Relaxed structures from a DFT study of Co on W's site at the 1/2⟨111⟩ edge dislocation in W (Im-3m)

They can include metastable forms and reference structures, such as a clean host or a free molecule. Learned potentials proposed many of the starting structures, and made any amorphous part.

The defect in the dipole's cell (CoW608), relaxed in PBEsol with the first 428 atoms held:
609
Lattice="39.8148 0 0 0.4843 31.2347 -2.5757 0 0 7.7272" pbc="T T T"
W 19.298 15.622 -1.289
W 0.711 15.689 -1.291
W 3.355 15.82 -1.294
W 16.659 15.759 -1.286
W 6.01 15.929 -1.294
W 14.012 15.882 -1.284
W 8.679 15.984 -1.291
W 11.351 15.967 -1.287
W 0.592 20.234 -1.29
W 3.272 20.339 -1.292
W 16.762 20.297 -1.286
W 5.967 20.417 -1.292
W 11.377 20.444 -1.288
W 14.076 20.389 -1.286
W 8.672 20.455 -1.29
W 0.388 24.712 -1.285
W 3.152 24.807 -1.289
W 16.925 24.777 -1.291
W 5.909 24.88 -1.291
W 8.663 24.918 -1.29
W 11.415 24.911 -1.289
W 14.168 24.861 -1.289
W 19.92 29.047 -1.291
W 40.011 29.091 -1.287
W 3.028 29.21 -1.289
W 17.08 29.177 -1.29
W 5.849 29.31 -1.29
W 14.257 29.289 -1.29
W 8.653 29.368 -1.291
W 11.45 29.361 -1.29
W 5.374 9.097 -0.057
W 7.901 9.272 -0.063
W 0.574 0.068 -0.001
W 17.627 0.074 -0.002
W 3.426 0.197 -0.001
W 14.772 0.211 -0.003
W 6.273 0.311 -0.003
W 11.928 0.324 0
W 9.102 0.365 -0.002
W 26.237 4.12 -0.001
W 29.012 4.095 0
W 31.789 4.123 0.001
W 23.455 4.192 0
W 34.573 4.195 0
W 20.657 4.295 0.002
W 37.372 4.295 -0.003
W 0.37 4.408 -0.006
W 17.84 4.415 0.005
W 3.21 4.536 -0.01
W 14.991 4.553 0.006
W 6.105 4.687 -0.01
W 12.079 4.715 -0.001
W 9.093 4.819 0
W 23.569 8.638 -0.002
W 26.292 8.576 -0.002
W 29.019 8.553 -0.001
W 31.748 8.574 0.001
W 34.474 8.634 0.002
W 20.855 8.729 0.001
W 37.193 8.722 -0.002
W 18.154 8.838 0.008
W 39.901 8.827 -0.008
W 2.76 8.949 -0.023
W 15.489 8.968 0.026
W 10.375 9.293 0.041
W 37.052 13.234 0.002
W 21.007 13.252 -0.003
W 18.364 13.384 -0.001
W 39.701 13.363 0
W 2.523 13.502 -0.004
W 15.731 13.528 0.002
W 5.157 13.643 -0.005
W 7.801 13.742 -0.004
W 13.098 13.666 0.002
W 10.452 13.753 0
W 18.472 17.949 0.001
W 39.592 17.923 -0.003
W 2.43 18.047 -0.005
W 5.097 18.148 -0.005
W 15.82 18.071 0.002
W 7.779 18.21 -0.003
W 10.468 18.217 0
W 13.151 18.166 0.002
W 2.308 22.552 -0.002
W 5.031 22.632 -0.004
W 15.933 22.578 -0.001
W 7.758 22.681 -0.003
W 10.486 22.687 -0.001
W 13.212 22.651 0
W 18.875 26.91 -0.005
W 39.164 26.873 0.003
W 2.158 26.983 0
W 16.072 27.02 -0.002
W 4.952 27.076 -0.002
W 7.733 27.134 -0.003
W 10.508 27.145 -0.002
W 13.285 27.104 -0.001
W 21.919 31.124 0
W 36.119 31.087 -0.002
W 38.972 31.217 -0.001
W 12.895 9.13 0.063
W 7.845 6.914 1.249
W 25.276 1.925 1.288
W 28.078 1.872 1.288
W 30.875 1.887 1.288
W 22.458 2.027 1.288
W 33.685 1.962 1.288
W 36.509 2.071 1.286
W 19.623 2.152 1.289
W 39.346 2.193 1.285
W 2.385 2.325 1.284
W 16.77 2.29 1.288
W 13.895 2.44 1.286
W 5.261 2.468 1.286
W 8.141 2.579 1.282
W 11.014 2.568 1.288
W 28.098 6.325 1.287
W 30.85 6.332 1.288
W 22.591 6.436 1.289
W 25.346 6.362 1.287
W 33.605 6.383 1.288
W 19.829 6.534 1.292
W 36.365 6.465 1.286
W 17.058 6.646 1.3
W 39.13 6.564 1.281
W 2.091 6.674 1.271
W 4.908 6.789 1.259
W 14.248 6.765 1.31
W 11.331 6.902 1.325
W 25.418 10.831 1.284
W 28.12 10.79 1.286
W 30.826 10.796 1.288
W 33.528 10.847 1.29
W 22.728 10.913 1.284
W 36.219 10.936 1.29
W 20.054 11.022 1.287
W 38.894 11.047 1.287
W 17.401 11.149 1.293
W 1.731 11.175 1.279
W 4.355 11.326 1.27
W 14.775 11.3 1.302
W 6.958 11.479 1.267
W 9.565 11.543 1.288
W 12.173 11.461 1.306
W 38.766 15.598 1.287
W 1.592 15.734 1.284
W 17.539 15.714 1.289
W 14.896 15.844 1.292
W 4.239 15.86 1.281
W 12.24 15.945 1.29
W 6.899 15.955 1.283
W 9.57 15.986 1.287
W 1.483 20.271 1.284
W 17.653 20.261 1.288
W 4.169 20.369 1.283
W 6.868 20.435 1.285
W 12.278 20.431 1.289
W 14.973 20.361 1.29
W 9.574 20.457 1.287
W 1.309 24.746 1.289
W 17.845 24.745 1.283
W 4.072 24.835 1.286
W 15.086 24.836 1.286
W 6.828 24.898 1.285
W 9.58 24.921 1.286
W 12.332 24.899 1.287
W 38.115 29.006 1.289
W 1.141 29.131 1.288
W 18.025 29.135 1.285
W 3.97 29.246 1.286
W 6.786 29.336 1.285
W 12.383 29.343 1.285
W 15.196 29.255 1.286
W 9.586 29.374 1.285
W 3.644 8.994 2.544
W 6.228 9.16 2.504
W 8.746 9.3 2.54
W 18.579 0.028 2.575
W 1.525 0.112 2.575
W 4.377 0.238 2.574
W 15.724 0.166 2.573
W 7.218 0.338 2.571
W 12.874 0.291 2.574
W 10.042 0.362 2.574
W 27.163 4.106 2.575
W 29.937 4.099 2.576
W 32.716 4.143 2.576
W 24.384 4.164 2.575
W 35.505 4.226 2.575
W 21.591 4.258 2.577
W 38.308 4.331 2.572
W 1.313 4.449 2.568
W 18.781 4.373 2.579
W 15.946 4.505 2.583
W 4.167 4.583 2.566
W 7.089 4.737 2.574
W 13.058 4.661 2.581
W 10.076 4.81 2.566
W 24.476 8.614 2.573
W 27.2 8.563 2.574
W 29.928 8.555 2.576
W 32.656 8.59 2.577
W 21.758 8.696 2.575
W 35.381 8.661 2.577
W 19.052 8.8 2.581
W 38.098 8.755 2.572
W 0.982 8.865 2.564
W 16.375 8.921 2.593
W 13.754 9.07 2.625
W 11.222 9.255 2.642
W 21.891 13.211 2.572
W 19.244 13.339 2.574
W 37.936 13.276 2.577
W 0.766 13.408 2.574
W 16.608 13.479 2.577
W 3.401 13.55 2.571
W 13.976 13.623 2.578
W 6.037 13.683 2.571
W 11.336 13.732 2.577
W 8.685 13.758 2.573
W 0.66 17.966 2.572
W 16.705 18.033 2.577
W 3.317 18.084 2.57
W 14.043 18.138 2.578
W 5.99 18.174 2.571
W 8.675 18.219 2.573
W 11.364 18.205 2.576
W 0.498 22.487 2.577
W 16.838 22.548 2.574
W 3.215 22.581 2.572
W 14.12 22.63 2.576
W 5.939 22.653 2.572
W 8.667 22.688 2.573
W 11.395 22.68 2.575
W 40.102 26.911 2.577
W 3.09 27.016 2.574
W 17.005 26.986 2.572
W 5.88 27.1 2.573
W 8.658 27.144 2.573
W 11.433 27.137 2.574
W 14.212 27.08 2.574
W 22.871 31.078 2.576
W 37.07 31.13 2.574
W 20.015 31.216 2.575
W 3.022 6.712 3.841
W 5.87 6.835 3.829
W 5.223 11.382 3.842
W 7.826 11.514 3.846
W 26.212 1.9 3.864
W 29.01 1.869 3.864
W 31.81 1.906 3.864
W 23.399 1.989 3.863
W 34.625 1.996 3.863
W 20.57 2.109 3.864
W 37.454 2.111 3.861
W 0.48 2.236 3.86
W 17.724 2.243 3.864
W 3.342 2.372 3.86
W 14.856 2.39 3.862
W 6.223 2.512 3.862
W 11.973 2.532 3.86
W 9.099 2.584 3.859
W 26.263 6.345 3.862
W 29.015 6.322 3.863
W 31.768 6.345 3.864
W 23.51 6.408 3.863
W 34.524 6.407 3.863
W 20.75 6.499 3.866
W 37.286 6.497 3.86
W 0.238 6.599 3.854
W 17.984 6.607 3.872
W 15.193 6.724 3.884
W 8.96 6.919 3.85
W 12.319 6.864 3.899
W 26.318 10.813 3.861
W 29.022 10.786 3.862
W 31.728 10.808 3.864
W 23.624 10.882 3.859
W 34.427 10.874 3.866
W 20.943 10.983 3.861
W 37.113 10.971 3.865
W 18.283 11.105 3.866
W 39.78 11.088 3.86
W 2.609 11.222 3.852
W 15.648 11.246 3.874
W 13.041 11.413 3.883
W 10.437 11.53 3.874
W 39.646 15.643 3.862
W 18.419 15.668 3.863
W 2.473 15.778 3.858
W 15.778 15.802 3.867
W 5.124 15.897 3.857
W 13.127 15.916 3.867
W 7.788 15.974 3.86
W 10.46 15.981 3.864
W 2.377 20.306 3.859
W 15.868 20.331 3.865
W 5.068 20.395 3.859
W 7.77 20.447 3.861
W 13.178 20.412 3.865
W 10.476 20.453 3.863
W 2.231 24.778 3.863
W 16.005 24.808 3.861
W 4.99 24.859 3.861
W 7.746 24.911 3.861
W 10.498 24.919 3.862
W 13.25 24.882 3.862
W 39.063 29.049 3.864
W 18.971 29.092 3.86
W 2.086 29.171 3.863
W 16.137 29.217 3.861
W 4.91 29.28 3.861
W 13.319 29.319 3.861
W 7.72 29.356 3.861
W 10.518 29.371 3.861
W 16.676 0.12 5.149
W 5.325 0.277 5.149
W 13.822 0.253 5.149
W 8.161 0.356 5.148
W 36.438 4.259 5.149
W 39.246 4.369 5.146
W 2.259 4.491 5.142
W 5.133 4.634 5.141
W 11.078 4.768 5.137
W 25.384 8.593 5.149
W 39.001 8.79 5.146
W 1.873 8.905 5.135
W 4.513 9.043 5.108
W 7.064 9.223 5.073
W 20.125 13.295 5.148
W 1.645 13.455 5.149
W 4.278 13.598 5.146
W 6.918 13.717 5.147
W 1.544 18.008 5.147
W 4.206 18.118 5.146
W 6.884 18.195 5.147
W 17.742 22.515 5.148
W 4.122 22.608 5.147
W 6.848 22.669 5.148
W 17.939 26.949 5.147
W 6.806 27.119 5.148
W 9.583 27.148 5.149
W 15.141 27.052 5.149
W 39.438 0.025 5.15
W 2.475 0.155 5.151
W 10.984 0.347 5.151
W 25.311 4.14 5.151
W 28.088 4.098 5.151
W 30.863 4.108 5.152
W 22.524 4.224 5.152
W 33.644 4.167 5.151
W 19.72 4.334 5.154
W 16.896 4.459 5.158
W 14.028 4.606 5.156
W 8.095 4.783 5.159
W 28.11 8.556 5.15
W 30.838 8.562 5.152
W 33.565 8.611 5.153
W 22.663 8.666 5.15
W 36.287 8.69 5.151
W 19.952 8.763 5.154
W 17.263 8.878 5.163
W 14.616 9.017 5.187
W 12.057 9.2 5.225
W 9.556 9.3 5.156
W 36.167 13.195 5.154
W 38.819 13.319 5.152
W 17.486 13.431 5.151
W 14.854 13.577 5.154
W 12.218 13.703 5.154
W 9.568 13.762 5.15
W 17.589 17.992 5.153
W 14.932 18.106 5.154
W 9.572 18.221 5.15
W 12.259 18.189 5.153
W 1.403 22.52 5.151
W 15.027 22.606 5.151
W 9.577 22.69 5.15
W 12.304 22.668 5.151
W 1.223 26.947 5.152
W 4.022 27.047 5.15
W 12.358 27.123 5.15
W 35.168 31.045 5.15
W 20.968 31.17 5.151
W 38.021 31.173 5.15
W 27.145 1.883 6.44
W 29.943 1.875 6.44
W 32.746 1.932 6.439
W 24.338 1.955 6.439
W 35.567 2.032 6.438
W 21.515 2.067 6.44
W 18.675 2.197 6.44
W 38.399 2.151 6.436
W 1.431 2.28 6.436
W 15.814 2.339 6.439
W 4.301 2.42 6.437
W 12.933 2.49 6.436
W 7.182 2.55 6.436
W 10.057 2.582 6.439
W 27.181 6.332 6.438
W 29.933 6.325 6.439
W 24.428 6.383 6.439
W 32.686 6.362 6.44
W 35.444 6.435 6.438
W 21.671 6.467 6.441
W 38.208 6.53 6.435
W 1.163 6.636 6.426
W 18.907 6.569 6.446
W 3.961 6.749 6.413
W 6.849 6.882 6.393
W 27.219 10.799 6.437
W 29.924 10.788 6.439
W 32.629 10.825 6.441
W 21.835 10.947 6.436
W 24.52 10.855 6.435
W 35.324 10.903 6.442
W 38.005 11.008 6.439
W 0.849 11.131 6.433
W 19.167 11.063 6.44
W 16.523 11.196 6.447
W 3.483 11.273 6.424
W 6.089 11.435 6.417
W 8.694 11.537 6.429
W 16.128 6.685 6.456
W 13.293 6.811 6.466
W 10.273 6.922 6.451
W 13.906 11.357 6.457
W 11.304 11.501 6.455
W 29.894 19.719 -1.279
W 27.307 19.757 -1.29
W 32.489 19.828 -1.257
W 24.705 19.902 -1.305
W 35.099 19.981 -1.273
W 22.083 20.054 -1.299
W 37.74 20.115 -1.282
W 19.435 20.183 -1.29
W 28.38 24.212 -1.264
W 25.308 24.436 -1.324
W 34.633 24.494 -1.263
W 22.475 24.559 -1.306
W 37.43 24.605 -1.275
W 19.693 24.673 -1.296
W 28.543 28.643 -1.29
W 25.67 28.746 -1.289
W 31.406 28.681 -1.284
W 34.291 28.822 -1.288
W 22.785 28.903 -1.289
W 37.163 28.962 -1.286
W 31.767 24.358 -1.237
W 26.643 22.091 -0.091
W 29.024 13.024 -0.001
W 23.664 13.139 -0.004
W 26.338 13.057 -0.004
W 31.712 13.051 0.002
W 34.39 13.126 0.003
W 26.381 17.545 -0.003
W 29.027 17.487 0
W 31.675 17.533 0.003
W 23.747 17.674 -0.006
W 34.312 17.654 0.005
W 21.115 17.817 -0.002
W 36.947 17.793 0.002
Co 29.029 21.757 -0.003
W 24.024 22.236 -0.039
W 34.031 22.212 0.042
W 36.7 22.34 0.016
W 21.353 22.368 -0.015
W 18.649 22.48 -0.005
W 39.405 22.451 0.004
W 27.532 26.442 0.005
W 30.499 26.43 -0.004
W 24.576 26.636 -0.008
W 33.46 26.611 0.01
W 21.705 26.784 -0.008
W 36.334 26.751 0.008
W 27.613 30.889 -0.002
W 30.433 30.88 0.003
W 24.777 30.987 -0.001
W 33.266 30.963 0.001
W 31.415 22.073 0.093
W 26.269 24.373 1.241
W 25.469 15.33 1.282
W 28.136 15.264 1.285
W 30.808 15.273 1.29
W 22.82 15.446 1.283
W 33.471 15.352 1.294
W 36.121 15.469 1.29
W 20.179 15.578 1.286
W 28.163 19.726 1.279
W 30.75 19.746 1.29
W 25.569 19.845 1.257
W 33.353 19.881 1.305
W 22.96 20.006 1.273
W 35.975 20.028 1.299
W 20.319 20.142 1.282
W 38.624 20.156 1.29
W 29.634 24.209 1.264
W 32.728 24.415 1.328
W 23.41 24.519 1.265
W 35.568 24.531 1.308
W 20.615 24.636 1.276
W 38.354 24.641 1.296
W 29.495 28.64 1.291
W 26.632 28.697 1.286
W 32.368 28.725 1.289
W 23.745 28.852 1.288
W 35.252 28.871 1.289
W 20.873 29 1.285
W 27.398 21.987 2.454
W 24.865 22.178 2.522
W 27.232 13.039 2.573
W 29.921 13.027 2.577
W 24.554 13.108 2.571
W 32.606 13.071 2.578
W 35.278 13.161 2.579
W 27.259 17.508 2.573
W 29.911 17.492 2.575
W 24.623 17.629 2.569
W 32.554 17.572 2.577
W 35.189 17.7 2.58
W 21.992 17.77 2.571
W 37.826 17.837 2.576
W 19.355 17.907 2.576
W 29.845 21.933 2.62
W 32.344 22.091 2.643
W 22.234 22.325 2.555
W 34.936 22.254 2.603
W 19.551 22.445 2.568
W 37.606 22.379 2.585
W 28.526 26.394 2.573
W 31.487 26.484 2.573
W 25.549 26.576 2.572
W 22.655 26.738 2.566
W 34.427 26.661 2.585
W 37.281 26.793 2.582
W 19.816 26.87 2.57
W 25.725 30.948 2.574
W 28.553 30.874 2.576
W 31.375 30.899 2.579
W 34.216 31.002 2.576
W 26.43 19.79 3.84
W 23.83 19.95 3.845
W 27.281 24.314 3.828
W 24.356 24.477 3.837
W 21.543 24.598 3.848
W 26.357 15.303 3.859
W 29.026 15.255 3.863
W 31.697 15.294 3.867
W 23.701 15.404 3.858
W 34.355 15.388 3.868
W 21.059 15.533 3.86
W 37.003 15.512 3.865
W 29.029 19.694 3.863
W 31.627 19.776 3.887
W 34.229 19.926 3.882
W 21.201 20.098 3.856
W 36.857 20.072 3.871
W 18.545 20.223 3.863
W 39.514 20.196 3.863
W 30.745 24.304 3.903
W 33.683 24.454 3.893
W 36.501 24.568 3.88
W 18.768 24.71 3.857
W 39.279 24.677 3.869
W 27.59 28.661 3.86
W 30.448 28.651 3.869
W 24.711 28.795 3.865
W 33.327 28.77 3.863
W 36.208 28.917 3.865
W 21.828 28.953 3.862
W 28.128 13.03 5.149
W 25.445 13.08 5.147
W 22.777 13.175 5.147
W 25.503 17.587 5.149
W 22.871 17.722 5.147
W 28.216 21.938 5.102
W 25.716 22.114 5.088
W 23.119 22.28 5.125
W 20.448 22.408 5.142
W 23.61 26.689 5.142
W 20.758 26.828 5.144
W 26.671 30.914 5.149
W 30.818 13.034 5.153
W 33.499 13.098 5.155
W 28.144 17.496 5.151
W 30.796 17.5 5.153
W 33.434 17.611 5.157
W 36.068 17.746 5.155
W 20.235 17.862 5.151
W 38.708 17.881 5.15
W 33.193 22.155 5.209
W 35.82 22.297 5.174
W 38.503 22.415 5.159
W 29.505 26.391 5.156
W 26.546 26.501 5.155
W 32.486 26.554 5.156
W 35.384 26.708 5.161
W 38.224 26.833 5.156
W 29.494 30.87 5.152
W 32.319 30.928 5.154
W 23.826 31.03 5.151
W 30.662 21.974 5.273
W 27.246 15.279 6.436
W 29.916 15.262 6.44
W 32.586 15.318 6.444
W 24.585 15.366 6.433
W 35.239 15.428 6.443
W 21.938 15.489 6.435
W 37.884 15.556 6.44
